Relaxed crystal structures

Eu2NI (R-3m), relaxed in r2SCAN:
{"group": "R-3m", "cell": {"a": 3.88, "c": 22.853}, "sites": [["Eu", "6c", 0, 0, 0.2767], ["N", "3a", 0, 0, 0], ["I", "3b", 0, 0, 0.5]]}

Zr2BI (P63/mmc), no spin, relaxed in r2SCAN:
{"group": "P6_3/mmc", "cell": {"a": 3.666, "c": 13.785}, "sites": [["Zr", "4f", "1/3", "2/3", 0.0851], ["B", "2a", 0, 0, 0], ["I", "2d", "1/3", "2/3", 0.75]]}

Y2PI (P63/mmc), no spin, relaxed in r2SCAN:
{"group": "P6_3/mmc", "cell": {"a": 4.099, "c": 14.625}, "sites": [["Y", "4f", "1/3", "2/3", 0.0931], ["P", "2a", 0, 0, 0], ["I", "2d", "1/3", "2/3", 0.75]]}

Yb2AsI (R-3m), relaxed in r2SCAN:
{"group": "R-3m", "cell": {"a": 4.295, "c": 21.812}, "sites": [["Yb", "6c", 0, 0, 0.2665], ["As", "3a", 0, 0, 0], ["I", "3b", 0, 0, 0.5]]}

Ca2AsI (R-3m), no spin, relaxed in r2SCAN:
{"group": "R-3m", "cell": {"a": 4.384, "c": 22.369}, "sites": [["Ca", "6c", 0, 0, 0.2689], ["As", "3a", 0, 0, 0], ["I", "3b", 0, 0, 0.5]]}

Yb2AsI (P63/mmc), relaxed in r2SCAN:
{"group": "P6_3/mmc", "cell": {"a": 4.294, "c": 14.571}, "sites": [["Yb", "4f", "1/3", "2/3", 0.0997], ["As", "2a", 0, 0, 0], ["I", "2d", "1/3", "2/3", 0.75]]}

Yb2PI (R-3m), relaxed in r2SCAN:
{"group": "R-3m", "cell": {"a": 4.195, "c": 21.746}, "sites": [["Yb", "6c", 0, 0, 0.2685], ["P", "3a", 0, 0, 0], ["I", "3b", 0, 0, 0.5]]}
